Relaxed structures from a DFT study of Cl on O's site in amorphous In-Ga-Zn oxide (In:Ga:Zn = 1:1:2)

They can include metastable forms and reference structures, such as a clean host or a free molecule. Learned potentials proposed many of the starting structures, and made any amorphous part.

A periodic cell (ClGa18In18O89Zn36, charge +1), relaxed in r2SCAN:
162
Lattice="12.8108 0 0 0 12.8108 0 0 0 12.8108" pbc="T T T"
Ga 1.329 0.235 0.049
Zn 7.724 3.685 0.021
Zn 0.152 4.447 0.051
O 11.938 6.107 0.213
O 6.605 5.202 0.424
O 8.626 10.43 0.422
Ga 3.086 3.217 0.488
Zn 7.179 7.091 0.466
O 3.709 9.208 0.468
O 2.512 1.498 0.597
In 4.061 11.433 0.556
Ga 9.18 12.175 0.572
O 1.954 4.663 0.66
Zn 1.739 8.568 0.67
O 12.123 2.755 0.888
O 5.139 0.399 0.988
Ga 6.833 0.965 1.024
Zn 6.882 10.179 1.105
O 4.319 6.034 1.434
Ga 11.335 9.851 1.434
Ga 10.565 3.551 1.476
O 0.552 12.534 1.645
O 7.113 2.706 1.72
O 6.529 8.359 1.688
Zn 4.521 8.003 1.868
O 8.137 0.065 2.014
O 4.166 3.123 1.997
Ga 2.563 5.763 2.013
In 11.476 0.565 2.087
Zn 11.497 6.484 2.063
O 10.674 8.257 2.076
O 0.391 9.557 2.058
Zn 3.698 1.08 2.212
In 5.737 4.492 2.24
O 2.051 7.502 2.217
O 10.478 11.371 2.169
O 9.978 2.05 2.302
O 3.479 11.769 2.51
O 10.469 4.946 2.608
O 6.717 10.762 3.001
In 1.509 11.156 2.965
Zn 8.751 11.37 3.286
In 8.284 1.838 3.394
Cl 7.48 6.128 3.375
Ga 0.701 8.23 3.523
O 2.36 4.804 3.56
O 12.8 6.469 3.585
Zn 5.172 11.692 3.614
O 4.753 8.535 3.718
In 6.83 8.777 3.824
Zn 3.585 3.383 3.909
Zn 10.239 8.218 3.946
O 3.003 1.58 4.049
O 11.876 0.662 4.109
O 6.086 0.73 4.239
Zn 9.546 4.947 4.245
O 8.846 9.566 4.259
O 5.266 4.238 4.351
Ga 0.796 5.032 4.44
O 1.991 9.338 4.375
O 8.874 0.19 4.616
In 0.947 1.315 4.622
O 0.01 3.39 4.636
O 12.07 8.658 4.788
O 1.408 12.074 4.767
O 8.528 3.373 4.918
Ga 3.5 8.408 5.003
O 9.959 6.621 5.05
Zn 4.356 0.855 5.319
Zn 6.947 4.274 5.433
O 4.369 11.666 5.402
Zn 10.677 0.152 5.512
O 3.164 6.724 5.508
Ga 7.273 0.196 5.566
Zn 4.599 5.543 5.838
O 6.838 8.903 5.944
Ga 8.737 10.171 6.036
O 10.479 11.032 5.97
In 2.423 10.952 6.144
O 0.64 5.577 6.238
In 11.665 6.66 6.169
Ga 11.803 9.796 6.227
O 7.414 11.415 6.43
Zn 5.544 10.42 6.463
O 0.946 1.655 6.638
In 12.245 3.2 6.633
O 6.359 5.585 6.597
O 3.77 9.368 6.622
O 10.568 1.736 6.824
O 7.143 1.453 6.872
Zn 8.78 2.484 6.94
O 0.522 10.375 7.002
O 4.1 1.386 7.141
Zn 6.872 7.354 7.07
Zn 2.173 6.34 7.157
O 11.267 8.333 7.347
O 11.087 5.004 7.443
O 3.62 4.947 7.57
Zn 2.233 1.001 7.839
O 8.916 9.719 7.825
Zn 3.798 3.152 8.044
Zn 9.321 5.293 8.256
O 5.489 11.306 8.263
O 2.318 11.856 8.254
In 5.798 0.756 8.362
O 8.277 3.705 8.368
O 8.492 7.036 8.415
Ga 9.869 8.325 8.535
Zn 3.93 8.675 8.467
Zn 11.244 1.339 8.646
O 2.334 7.597 8.586
O 5.564 7.631 8.596
Ga 0.517 11.301 8.569
O 12.505 2.921 8.677
In 7.534 10.856 8.84
Zn 4.573 5.929 8.956
O 12.04 12.481 9.003
O 5.418 2.718 9.151
O 2.615 2.16 9.409
Zn 3.906 11.536 9.414
In 12.129 4.804 9.482
Ga 6.875 3.726 9.589
O 7.381 12.782 9.573
O 10.146 5.116 10.138
O 6.189 5.371 10.122
O 0.12 6.578 10.059
In 7.097 7.358 10.116
Zn 0.911 2.277 10.18
O 0.304 10.35 10.151
Ga 1.886 6.997 10.28
O 10.507 8.294 10.252
O 7.489 9.408 10.325
O 3.778 9.718 10.262
O 4.689 0.218 10.389
O 10.359 1.701 10.385
Zn 8.906 0.478 10.647
O 3.397 6.044 10.605
O 9.652 11.43 10.587
Zn 4.162 2.067 10.661
Zn 9.501 3.38 10.687
Zn 12.335 8.53 10.872
O 7.652 2.954 11.064
Zn 1.986 10.129 11.072
In 11.655 11.788 11.062
O 12.718 3.603 11.167
Zn 6.28 12.357 11.262
O 0.279 0.667 11.424
In 9.287 9.524 11.499
O 1.407 8.305 11.619
Ga 4.821 9.146 11.712
O 5.687 7.556 11.786
O 4.27 3.473 11.942
O 8.545 7.333 11.938
Zn 11.607 1.954 11.969
In 4.853 5.516 11.977
In 10.201 6.113 11.964
O 7.744 0.32 12.32
O 5.734 10.706 12.302
O 2.317 11.576 12.299
O 11.427 9.894 12.379
O 9.642 4.123 12.737
O 10.739 0.184 12.808

A periodic cell (ClGa18In18O89Zn36, charge +1), relaxed in HSE06:
162
Lattice="12.8108 0 0 0 12.8108 0 0 0 12.8108" pbc="T T T"
O 10.753 0.178 0.021
Zn 7.711 3.671 0.03
Zn 0.156 4.454 0.04
Ga 1.336 0.234 0.062
O 11.909 6.098 0.192
O 6.591 5.192 0.431
O 8.634 10.432 0.412
Ga 3.084 3.224 0.487
Zn 7.176 7.084 0.465
O 3.713 9.212 0.466
O 2.516 1.504 0.59
In 4.061 11.428 0.559
Ga 9.181 12.177 0.551
O 1.954 4.664 0.668
Zn 1.746 8.567 0.672
O 12.131 2.776 0.872
O 5.147 0.377 1.005
Ga 6.835 0.949 1.041
Zn 6.893 10.162 1.101
O 4.315 6.025 1.441
Ga 11.344 9.844 1.437
Ga 10.577 3.541 1.469
O 7.117 2.686 1.734
O 6.534 8.348 1.7
O 0.561 12.537 1.655
Zn 4.517 7.997 1.876
O 8.158 0.065 2.007
O 4.165 3.122 1.989
Ga 2.557 5.765 2.018
Zn 11.493 6.482 2.048
In 11.475 0.528 2.099
O 10.684 8.259 2.087
O 0.401 9.566 2.066
Zn 3.688 1.082 2.207
In 5.724 4.49 2.237
O 2.069 7.507 2.215
O 10.49 11.356 2.179
O 10.011 2.037 2.3
O 3.47 11.764 2.5
O 10.469 4.938 2.588
O 6.721 10.758 2.993
In 1.514 11.159 2.97
Zn 8.751 11.362 3.274
In 8.324 1.841 3.379
Cl 7.478 6.118 3.369
O 0.004 6.478 3.542
Ga 0.7 8.235 3.521
O 2.336 4.809 3.561
Zn 5.169 11.69 3.607
O 4.749 8.565 3.715
In 6.82 8.789 3.828
Zn 3.561 3.391 3.889
Zn 10.246 8.221 3.957
O 11.883 0.675 4.109
O 2.984 1.585 4.051
O 6.059 0.708 4.248
Zn 9.559 4.945 4.228
O 5.253 4.238 4.33
O 8.838 9.559 4.273
Ga 0.775 5.054 4.442
O 1.987 9.335 4.376
O 8.864 0.203 4.61
In 0.944 1.31 4.639
O 0.011 3.409 4.679
O 12.074 8.659 4.794
O 1.402 12.069 4.765
O 8.528 3.368 4.898
O 9.986 6.606 5.047
Ga 3.502 8.416 5
Zn 4.332 0.835 5.319
Zn 6.945 4.296 5.371
O 4.334 11.649 5.386
Zn 10.672 0.165 5.508
O 3.199 6.734 5.506
Ga 7.263 0.201 5.554
Zn 4.616 5.538 5.846
O 6.801 8.896 5.932
Ga 8.741 10.198 6.029
O 10.481 11.038 5.968
In 2.401 10.941 6.14
O 0.635 5.649 6.216
In 11.649 6.667 6.206
Ga 11.799 9.797 6.223
Zn 5.524 10.423 6.439
O 7.396 11.411 6.396
O 0.94 1.647 6.643
In 12.232 3.182 6.646
O 6.386 5.589 6.569
O 3.744 9.373 6.624
O 10.563 1.74 6.836
O 7.154 1.429 6.884
Zn 8.768 2.492 6.941
O 0.507 10.383 7.008
O 4.115 1.378 7.146
Zn 2.192 6.345 7.14
Zn 6.867 7.355 7.072
O 11.236 8.349 7.34
O 11.101 5.007 7.463
O 3.636 4.947 7.572
Zn 2.247 1 7.834
O 8.89 9.735 7.813
Zn 3.812 3.149 8.044
O 5.48 11.307 8.245
O 2.31 11.854 8.247
Zn 9.328 5.301 8.277
In 5.812 0.758 8.369
O 8.28 3.714 8.378
O 8.495 7.046 8.431
Ga 9.848 8.354 8.538
Zn 3.933 8.685 8.466
O 2.368 7.569 8.599
O 5.568 7.638 8.607
Ga 0.515 11.303 8.575
Zn 11.246 1.335 8.66
O 12.5 2.929 8.677
In 7.481 10.826 8.819
Zn 4.553 5.949 8.975
O 12.049 12.483 9.024
O 5.433 2.717 9.144
O 2.618 2.165 9.402
Zn 3.905 11.548 9.405
In 12.127 4.803 9.495
Ga 6.871 3.741 9.586
O 7.384 12.739 9.567
O 0.133 6.569 10.041
O 6.186 5.381 10.125
In 7.094 7.363 10.119
Zn 0.914 2.279 10.173
O 10.155 5.106 10.154
O 10.506 8.336 10.238
O 0.314 10.357 10.157
Ga 1.889 6.992 10.286
O 7.516 9.404 10.314
O 3.784 9.732 10.267
O 4.707 0.226 10.373
O 10.351 1.698 10.395
Zn 8.911 0.45 10.638
Zn 4.168 2.077 10.649
O 3.396 6.046 10.635
O 9.689 11.438 10.638
Zn 9.481 3.368 10.681
Zn 12.336 8.528 10.865
O 7.633 2.973 11.062
Zn 1.991 10.126 11.082
In 11.679 11.783 11.08
O 12.732 3.606 11.155
Zn 6.284 12.353 11.265
O 0.285 0.657 11.439
In 9.301 9.531 11.497
O 1.41 8.3 11.618
Ga 4.816 9.146 11.717
O 5.687 7.561 11.783
O 4.262 3.481 11.941
O 8.548 7.321 11.935
Zn 11.617 1.946 11.973
In 4.859 5.513 11.979
In 10.165 6.071 11.984
O 7.742 0.325 12.325
O 5.728 10.703 12.309
O 2.328 11.581 12.306
O 11.441 9.894 12.389
O 9.626 4.101 12.744

A periodic cell (Ga18In18O90Zn36), relaxed in r2SCAN:
162
Lattice="12.8108 0 0 0 12.8108 0 0 0 12.8108" pbc="T T T"
O 10.778 0.173 0.053
Ga 1.397 0.266 0.129
Zn 7.74 3.641 0.098
Zn 0.249 4.4 0.076
O 12.023 6.054 0.281
O 8.668 10.39 0.438
O 6.668 5.196 0.511
Zn 7.311 7.042 0.478
O 3.761 9.176 0.535
Ga 3.239 3.21 0.56
In 4.127 11.424 0.616
Ga 9.225 12.134 0.629
O 2.611 1.505 0.677
O 2.058 4.632 0.657
Zn 1.778 8.575 0.719
O 12.167 2.78 0.935
O 5.205 0.396 1.026
Ga 6.905 0.953 1.102
Zn 6.957 10.098 1.2
Ga 11.409 9.855 1.442
Ga 10.599 3.55 1.525
O 4.349 6.077 1.473
O 0.608 12.578 1.723
O 7.2 2.677 1.789
O 6.66 8.235 1.755
Zn 4.633 8.008 1.898
Ga 2.6 5.745 2.022
O 10.773 8.238 2.046
O 8.187 0.013 2.077
O 4.336 3.197 2.05
Zn 11.59 6.456 2.128
O 0.463 9.588 2.067
In 11.496 0.524 2.156
O 1.917 7.419 2.226
O 10.513 11.336 2.201
Zn 3.821 1.086 2.28
O 10.041 2.035 2.348
In 5.862 4.721 2.448
O 10.395 5.004 2.572
O 3.543 11.741 2.565
In 1.568 11.159 3
O 6.717 10.597 3.073
Zn 8.698 11.332 3.335
In 8.356 1.896 3.468
O 2.356 4.78 3.553
O 7.258 5.953 3.597
Ga 0.72 8.234 3.562
Zn 5.226 11.585 3.688
O 12.745 6.471 3.793
O 4.829 8.35 3.786
Zn 3.616 3.373 3.911
Zn 9.112 5.352 3.908
Zn 10.317 8.333 3.907
In 6.944 8.42 3.878
O 3.037 1.564 4.069
O 11.895 0.633 4.178
O 6.064 0.636 4.283
O 8.853 9.543 4.26
O 2.067 9.291 4.398
O 5.184 4.284 4.484
Ga 0.861 5.019 4.529
O 8.881 0.196 4.649
In 0.979 1.287 4.659
O 0.084 3.362 4.674
O 12.099 8.814 4.704
O 1.446 12.042 4.814
O 8.468 3.438 4.936
O 9.862 6.76 4.984
Ga 3.544 8.319 5.048
Zn 6.996 4.629 5.272
Zn 4.365 0.805 5.359
O 4.364 11.609 5.454
Zn 10.666 0.135 5.567
Ga 7.285 0.169 5.599
O 3.114 6.667 5.59
Zn 4.561 5.482 5.979
O 6.914 8.842 5.971
Ga 8.717 10.098 6.048
O 10.463 11.01 6.011
In 11.585 6.56 6.062
Ga 11.809 9.792 6.235
In 2.446 10.877 6.175
O 0.617 5.537 6.324
O 7.415 11.366 6.44
Zn 5.578 10.376 6.477
In 12.227 3.163 6.64
O 0.948 1.609 6.679
O 6.339 5.591 6.735
O 3.821 9.299 6.66
O 10.537 1.744 6.849
Zn 8.722 2.59 6.844
O 7.193 1.381 6.939
O 0.524 10.355 7.043
O 4.125 1.357 7.184
Zn 6.887 7.346 7.156
Zn 2.128 6.333 7.252
O 11.272 8.263 7.263
O 11.054 4.982 7.435
O 3.59 4.935 7.705
O 8.941 9.689 7.848
Zn 2.256 0.971 7.864
Zn 3.824 3.121 8.09
Zn 9.321 5.262 8.301
O 5.52 11.269 8.293
O 2.359 11.818 8.277
In 5.838 0.729 8.405
O 8.318 3.655 8.452
O 8.533 7.019 8.466
Ga 9.926 8.297 8.517
Zn 3.957 8.66 8.528
Ga 0.548 11.31 8.596
Zn 11.211 1.343 8.663
O 12.508 2.918 8.69
O 2.353 7.6 8.661
O 5.595 7.638 8.691
In 7.564 10.83 8.866
Zn 4.612 5.923 9.036
O 12.115 12.533 9.052
O 5.444 2.689 9.191
Zn 3.946 11.517 9.445
O 2.633 2.114 9.452
In 12.156 4.802 9.486
Ga 6.893 3.702 9.642
O 7.404 12.739 9.638
O 0.161 6.551 10.125
Zn 0.914 2.255 10.193
O 10.188 5.103 10.176
O 6.232 5.358 10.184
In 7.16 7.343 10.17
O 10.585 8.346 10.218
O 0.36 10.376 10.188
O 3.82 9.711 10.331
O 4.723 0.183 10.449
O 10.39 1.682 10.435
Ga 1.924 6.989 10.357
O 7.539 9.398 10.369
O 9.719 11.433 10.616
Zn 8.934 0.459 10.702
Zn 4.187 2.035 10.699
Zn 9.505 3.36 10.698
O 3.458 6.084 10.702
Zn 12.384 8.553 10.894
O 7.664 2.937 11.125
Zn 2.03 10.151 11.13
In 11.712 11.816 11.105
O 12.739 3.592 11.183
Zn 6.321 12.328 11.334
O 0.333 0.678 11.505
In 9.357 9.519 11.504
O 1.44 8.321 11.663
Ga 4.874 9.123 11.766
O 8.657 7.306 11.948
O 5.769 7.549 11.855
Zn 11.633 1.96 12.026
O 4.35 3.458 11.955
In 10.282 6.035 12.038
In 4.919 5.506 12.059
O 7.795 0.294 12.381
O 11.489 9.905 12.391
O 5.792 10.667 12.383
O 2.358 11.572 12.393
O 9.674 4.069 12.761

A periodic cell (ClGa18In18O89Zn36, charge -1), relaxed in r2SCAN:
162
Lattice="12.8108 0 0 0 12.8108 0 0 0 12.8108" pbc="T T T"
O 10.713 0.168 0.026
Zn 7.724 3.644 0.005
O 9.641 4.062 0.03
Ga 1.326 0.232 0.08
Zn 0.144 4.344 0.134
O 11.929 6.001 0.338
O 6.637 5.194 0.44
O 8.638 10.354 0.449
Ga 3.169 3.172 0.506
Zn 7.215 7.094 0.531
O 3.66 9.194 0.468
O 2.545 1.466 0.61
In 4.033 11.406 0.57
Ga 9.204 12.096 0.603
O 1.961 4.565 0.673
Zn 1.704 8.57 0.698
O 5.15 0.325 1.043
Ga 6.853 0.871 0.987
O 12.089 2.67 0.972
Zn 6.866 10.217 1.107
O 4.283 6.056 1.367
Ga 11.373 9.822 1.46
O 7.152 2.583 1.603
Ga 10.549 3.507 1.592
O 6.401 8.425 1.605
O 0.563 12.525 1.681
Zn 4.491 7.983 1.868
O 4.207 3.113 2.049
Ga 2.567 5.72 1.979
O 8.144 12.795 2.015
In 11.48 0.562 2.117
O 10.798 8.214 2.137
O 0.424 9.573 2.065
Zn 3.713 1.066 2.235
Zn 11.527 6.403 2.199
O 1.902 7.409 2.194
O 10.503 11.342 2.175
In 5.888 4.47 2.334
O 9.946 1.999 2.39
O 3.48 11.717 2.533
O 10.558 4.85 2.789
Cl 8.068 6.626 2.993
O 6.701 10.739 3.025
In 1.517 11.147 3.008
Zn 8.761 11.375 3.317
In 8.188 1.844 3.397
Ga 0.675 8.224 3.547
O 2.42 4.817 3.564
Zn 5.178 11.701 3.622
O 4.746 8.405 3.749
O 12.787 6.458 3.814
In 6.823 8.746 3.806
O 2.997 1.536 4.027
Zn 3.644 3.389 3.954
Zn 10.2 8.197 3.975
O 11.905 0.652 4.136
O 6.14 0.743 4.244
Zn 9.437 4.987 4.336
O 8.864 9.606 4.269
O 2.001 9.302 4.366
Ga 0.912 5.02 4.536
O 8.875 0.204 4.625
In 0.979 1.296 4.664
O 0.119 3.373 4.688
O 12.052 8.733 4.765
O 1.404 12.043 4.813
O 8.398 3.415 4.923
Zn 6.573 4.275 4.888
Ga 3.482 8.368 5.035
O 9.968 6.631 5.156
Zn 4.396 0.919 5.306
O 4.4 11.682 5.409
Zn 10.668 0.205 5.527
O 4.753 3.595 5.501
Ga 7.299 0.207 5.607
O 3.101 6.706 5.59
O 6.845 8.945 5.93
Zn 4.573 5.587 6.03
Ga 8.748 10.193 6.035
O 10.489 11.073 6.012
O 6.464 5.739 6.132
In 11.734 6.647 6.15
Ga 11.813 9.826 6.231
In 2.464 10.988 6.2
O 0.675 5.49 6.354
Zn 5.553 10.416 6.45
O 7.433 11.429 6.475
O 3.769 9.36 6.633
O 0.921 1.598 6.691
In 12.278 3.203 6.668
O 10.529 1.802 6.818
Zn 8.702 2.621 6.832
O 7.163 1.431 6.932
Zn 6.892 7.346 7.02
O 0.535 10.382 7.021
O 4.113 1.242 7.18
Zn 2.176 6.301 7.283
O 11.313 8.328 7.334
Zn 4.289 3.195 7.417
O 11.108 5.028 7.485
O 3.632 4.976 7.756
O 8.932 9.696 7.809
Zn 2.263 1.113 7.923
Zn 9.341 5.313 8.247
O 5.478 11.228 8.286
O 2.325 11.863 8.272
In 5.816 0.708 8.397
O 8.322 3.707 8.435
O 8.495 7.035 8.405
Ga 9.898 8.309 8.504
Zn 3.964 8.669 8.481
Zn 11.201 1.333 8.62
O 5.587 7.585 8.576
Ga 0.525 11.336 8.575
O 12.465 2.918 8.719
O 2.347 7.615 8.662
In 7.519 10.794 8.824
O 5.423 2.751 9.033
O 12.034 12.498 9.021
Zn 4.542 5.934 9.118
Zn 3.896 11.555 9.435
In 12.107 4.798 9.527
O 2.492 2.01 9.579
Ga 6.858 3.716 9.599
O 7.403 12.712 9.572
O 0.125 6.553 10.111
In 7.117 7.334 10.123
O 10.122 5.118 10.192
O 6.207 5.36 10.159
O 10.526 8.318 10.215
O 0.307 10.362 10.151
Zn 0.813 2.242 10.268
Ga 1.88 7.004 10.346
O 7.513 9.377 10.331
O 3.782 9.715 10.278
O 4.729 0.257 10.351
O 10.328 1.665 10.382
Zn 4.121 2.171 10.526
Zn 9.446 3.345 10.52
O 9.682 11.383 10.615
Zn 8.914 0.407 10.66
O 3.388 6.088 10.741
Zn 12.325 8.538 10.871
O 7.638 2.91 11.051
Zn 1.988 10.125 11.069
In 11.667 11.774 11.083
O 12.598 3.572 11.233
Zn 6.265 12.314 11.24
O 0.212 0.642 11.504
In 9.305 9.474 11.512
O 1.371 8.323 11.643
Ga 4.81 9.117 11.736
O 5.707 7.551 11.766
O 4.33 3.457 11.944
Zn 11.506 1.936 12.023
O 8.588 7.307 11.976
In 4.871 5.519 12.073
In 10.187 6 12.085
O 7.751 0.205 12.304
O 5.705 10.695 12.297
O 2.308 11.58 12.291
O 11.441 9.864 12.403

A periodic cell (ClGa18In18O89Zn36, charge -1), relaxed in HSE06:
162
Lattice="12.8108 0 0 0 12.8108 0 0 0 12.8108" pbc="T T T"
O 10.723 0.163 0.044
Zn 7.698 3.625 0.007
O 9.619 4.03 0.019
Ga 1.335 0.227 0.095
Zn 0.132 4.345 0.135
O 11.887 5.99 0.312
O 6.628 5.19 0.442
O 8.644 10.356 0.434
Ga 3.16 3.184 0.51
Zn 7.207 7.091 0.527
O 3.659 9.204 0.454
O 2.539 1.477 0.611
In 4.034 11.4 0.574
Ga 9.208 12.094 0.592
O 1.946 4.565 0.691
Zn 1.708 8.567 0.694
Ga 6.854 0.851 0.993
O 12.075 2.675 0.971
O 5.154 0.303 1.06
Zn 6.878 10.191 1.103
O 4.278 6.048 1.361
Ga 11.371 9.816 1.466
O 7.153 2.558 1.608
Ga 10.528 3.487 1.581
O 6.396 8.412 1.609
O 0.567 12.515 1.687
Zn 4.479 7.982 1.867
O 4.199 3.121 2.046
Ga 2.565 5.722 1.986
O 8.151 12.784 2.007
In 11.483 0.548 2.115
O 0.422 9.571 2.075
Zn 3.705 1.075 2.227
Zn 11.494 6.402 2.172
O 1.951 7.428 2.192
O 10.787 8.225 2.158
O 10.506 11.334 2.177
In 5.878 4.475 2.33
O 9.952 1.981 2.397
O 3.471 11.71 2.523
O 10.503 4.851 2.745
O 6.715 10.728 3.022
In 1.521 11.142 3.016
Cl 8.041 6.661 3.053
Zn 8.758 11.356 3.304
In 8.195 1.826 3.39
Ga 0.676 8.218 3.535
O 2.401 4.826 3.571
Zn 5.18 11.691 3.61
O 12.798 6.456 3.714
O 4.72 8.478 3.727
In 6.8 8.758 3.83
O 2.989 1.538 4.027
Zn 3.625 3.397 3.951
Zn 10.194 8.187 3.998
O 11.928 0.676 4.119
O 6.151 0.733 4.249
Zn 9.435 4.973 4.322
O 8.867 9.61 4.326
O 1.983 9.304 4.361
Ga 0.876 5.041 4.514
O 8.88 0.195 4.627
In 0.986 1.301 4.674
O 0.109 3.393 4.722
O 12.065 8.694 4.797
O 1.402 12.044 4.812
O 8.396 3.39 4.908
Zn 6.576 4.271 4.881
Ga 3.479 8.395 5.027
O 10.002 6.596 5.156
Zn 4.398 0.919 5.303
O 4.387 11.684 5.392
Zn 10.686 0.245 5.508
O 4.751 3.586 5.489
Ga 7.303 0.199 5.605
O 3.155 6.729 5.586
O 6.723 8.906 5.918
Zn 4.59 5.574 6.031
Ga 8.844 10.284 6.045
O 10.561 11.103 6.027
O 6.482 5.702 6.163
In 11.718 6.658 6.202
Ga 11.849 9.813 6.238
In 2.457 11.008 6.203
O 0.672 5.573 6.309
Zn 5.531 10.41 6.426
O 7.439 11.412 6.449
O 3.723 9.381 6.634
O 0.933 1.613 6.687
In 12.276 3.196 6.682
O 10.539 1.813 6.824
Zn 8.696 2.624 6.831
O 7.185 1.399 6.947
Zn 6.864 7.337 7.016
O 0.55 10.383 7.039
O 4.135 1.239 7.184
Zn 2.2 6.31 7.253
O 11.293 8.347 7.347
Zn 4.312 3.199 7.406
O 11.131 5.029 7.513
O 3.639 4.976 7.752
O 8.922 9.713 7.794
Zn 2.281 1.124 7.921
Zn 9.352 5.321 8.27
O 5.47 11.233 8.261
O 2.322 11.877 8.268
In 5.832 0.714 8.406
O 8.321 3.72 8.431
O 8.498 7.045 8.42
Ga 9.877 8.334 8.514
Zn 3.954 8.678 8.473
Zn 11.209 1.332 8.632
O 5.578 7.592 8.589
Ga 0.532 11.341 8.586
O 12.471 2.922 8.721
O 2.365 7.592 8.67
In 7.468 10.76 8.788
O 5.439 2.754 9.024
O 12.05 12.502 9.038
Zn 4.522 5.944 9.129
Zn 3.9 11.572 9.424
O 2.496 2.016 9.581
Ga 6.856 3.737 9.589
In 12.108 4.785 9.55
O 7.408 12.663 9.561
O 0.136 6.534 10.102
In 7.105 7.34 10.119
O 10.129 5.097 10.203
O 6.204 5.371 10.158
O 10.526 8.344 10.211
O 0.32 10.373 10.161
O 4.753 0.266 10.335
Zn 0.817 2.227 10.271
Ga 1.88 6.995 10.346
O 7.541 9.37 10.306
O 3.787 9.733 10.276
O 10.317 1.657 10.384
Zn 4.129 2.186 10.515
Zn 9.427 3.327 10.524
Zn 8.92 0.371 10.647
O 9.722 11.381 10.656
O 3.384 6.086 10.76
Zn 12.326 8.54 10.874
O 7.614 2.925 11.041
Zn 1.996 10.121 11.082
In 11.69 11.767 11.098
O 12.606 3.559 11.234
Zn 6.275 12.302 11.236
O 0.218 0.628 11.522
In 9.313 9.477 11.507
O 1.373 8.318 11.638
Ga 4.805 9.122 11.733
O 5.702 7.559 11.754
O 4.312 3.471 11.946
Zn 11.51 1.925 12.024
O 8.587 7.299 11.972
In 4.87 5.523 12.075
In 10.145 5.964 12.09
O 7.752 0.207 12.304
O 5.701 10.694 12.301
O 2.324 11.591 12.293
O 11.452 9.859 12.414

A periodic cell (Ga18In18O90Zn36), relaxed in r2SCAN:
162
Lattice="12.8108 0 0 0 12.8108 0 0 0 12.8108" pbc="T T T"
O 10.77 0.242 0.194
Ga 1.375 0.272 0.17
Zn 0.243 4.399 0.18
O 11.995 6.052 0.324
Ga 9.134 12.161 0.278
O 6.789 5.174 0.357
Zn 7.329 7.063 0.527
O 3.775 9.166 0.522
Ga 3.275 3.17 0.607
O 8.713 10.357 0.574
In 4.095 11.395 0.608
O 2.09 4.596 0.705
Zn 1.786 8.514 0.737
O 2.572 1.509 0.784
O 12.132 2.83 1.028
O 5.146 0.337 1.137
Ga 6.857 0.861 1.146
Zn 6.951 10.093 1.207
O 4.448 6.043 1.468
Ga 11.367 9.798 1.501
Ga 10.524 3.521 1.595
O 7.194 2.628 1.676
O 0.559 12.514 1.72
Zn 4.599 7.983 1.934
O 6.674 8.194 1.887
Ga 2.691 5.711 2.042
O 8.269 12.786 1.961
O 10.646 8.208 2.091
O 0.43 9.459 2.068
In 11.418 0.461 2.222
O 4.344 3.212 2.16
In 5.991 4.488 2.183
Zn 11.439 6.423 2.151
O 2.109 7.426 2.269
Zn 3.737 0.966 2.353
O 10.688 11.229 2.449
O 10.014 2.05 2.509
O 10.14 5.038 2.506
O 3.387 11.634 2.531
O 6.685 10.717 3.04
In 1.415 11.1 3.042
Zn 8.831 11.354 3.228
In 8.263 1.821 3.505
Ga 0.715 8.156 3.54
O 2.464 4.82 3.621
O 12.774 6.406 3.633
Zn 4.878 11.02 3.637
O 7.029 5.338 3.693
O 4.679 8.861 3.706
In 6.872 8.759 3.939
Zn 3.681 3.4 4.038
Zn 8.996 5.152 4.048
Zn 10.212 8.282 3.95
O 3.074 1.544 4.08
O 11.963 0.71 4.187
O 6.329 0.964 4.315
O 1.94 9.283 4.425
O 8.845 9.61 4.388
Ga 0.905 5.048 4.511
O 8.963 0.09 4.673
In 1.043 1.312 4.684
O 0.154 3.4 4.732
O 12.062 8.652 4.767
O 1.417 12.043 4.835
O 8.488 3.337 5.031
O 9.813 6.655 4.968
Ga 3.491 8.454 5.058
Zn 4.555 0.857 5.254
Zn 6.788 4.233 5.375
O 4.42 11.671 5.392
O 4.876 3.704 5.478
Ga 7.361 0.173 5.628
Zn 10.759 0.218 5.567
O 3.3 6.758 5.574
In 11.578 6.601 6.035
O 6.535 8.725 5.955
Zn 4.688 5.634 6.136
Ga 8.96 10.385 6.078
O 10.675 11.089 6.071
O 0.676 5.726 6.238
Ga 11.924 9.745 6.254
In 2.456 11.06 6.277
O 7.398 11.326 6.405
Zn 5.53 10.385 6.461
O 0.963 1.6 6.714
In 12.269 3.166 6.681
O 3.71 9.414 6.683
O 6.483 5.507 6.793
O 10.608 1.746 6.892
Zn 8.801 2.567 6.88
O 7.315 1.306 7.05
O 4.179 1.27 7.132
O 0.575 10.353 7.119
Zn 2.206 6.367 7.22
Zn 6.899 7.31 7.161
O 11.259 8.279 7.278
Zn 4.323 3.229 7.397
O 11.13 5.015 7.431
O 3.592 4.982 7.775
O 8.928 9.744 7.812
Zn 2.33 1.177 7.937
Zn 9.377 5.336 8.235
O 5.427 11.233 8.28
O 2.308 11.926 8.329
In 5.84 0.719 8.422
O 8.425 3.695 8.456
O 8.55 7.066 8.464
Ga 9.918 8.366 8.519
Zn 3.982 8.724 8.522
Zn 11.274 1.339 8.713
O 12.512 2.948 8.741
O 2.415 7.606 8.674
O 5.609 7.669 8.722
Ga 0.517 11.347 8.657
In 7.403 10.708 8.808
O 5.455 2.776 9.021
Zn 4.573 5.96 9.096
O 11.96 12.437 9.115
Ga 6.909 3.745 9.541
In 12.179 4.842 9.529
Zn 3.874 11.603 9.484
O 2.55 2.038 9.613
O 7.401 12.616 9.601
O 0.169 6.609 10.128
O 10.191 5.174 10.167
O 6.252 5.367 10.175
In 7.187 7.332 10.188
O 10.59 8.517 10.194
Zn 0.883 2.307 10.326
O 3.83 9.756 10.344
O 0.354 10.413 10.257
O 4.762 0.28 10.372
Ga 1.935 7.026 10.361
O 7.594 9.385 10.38
O 10.379 1.686 10.45
Zn 4.182 2.216 10.549
Zn 9.52 3.391 10.491
Zn 8.8 0.625 10.598
O 3.466 6.136 10.775
Zn 12.379 8.568 10.924
O 7.689 2.853 10.963
O 9.618 11.603 11.123
Zn 2.032 10.161 11.157
In 11.705 11.84 11.218
O 12.675 3.641 11.257
Zn 6.266 12.297 11.282
O 0.267 0.706 11.586
In 9.362 9.483 11.601
O 1.447 8.336 11.684
Ga 4.873 9.117 11.76
O 5.817 7.57 11.891
O 4.429 3.442 12.029
O 8.693 7.304 11.988
Zn 11.55 2.006 12.12
In 4.953 5.515 12.058
In 10.242 5.923 12.116
O 7.652 0.362 12.324
O 2.386 11.649 12.328
O 11.481 9.878 12.449
O 5.803 10.663 12.389
O 9.697 3.931 12.718
Zn 7.776 3.513 12.758
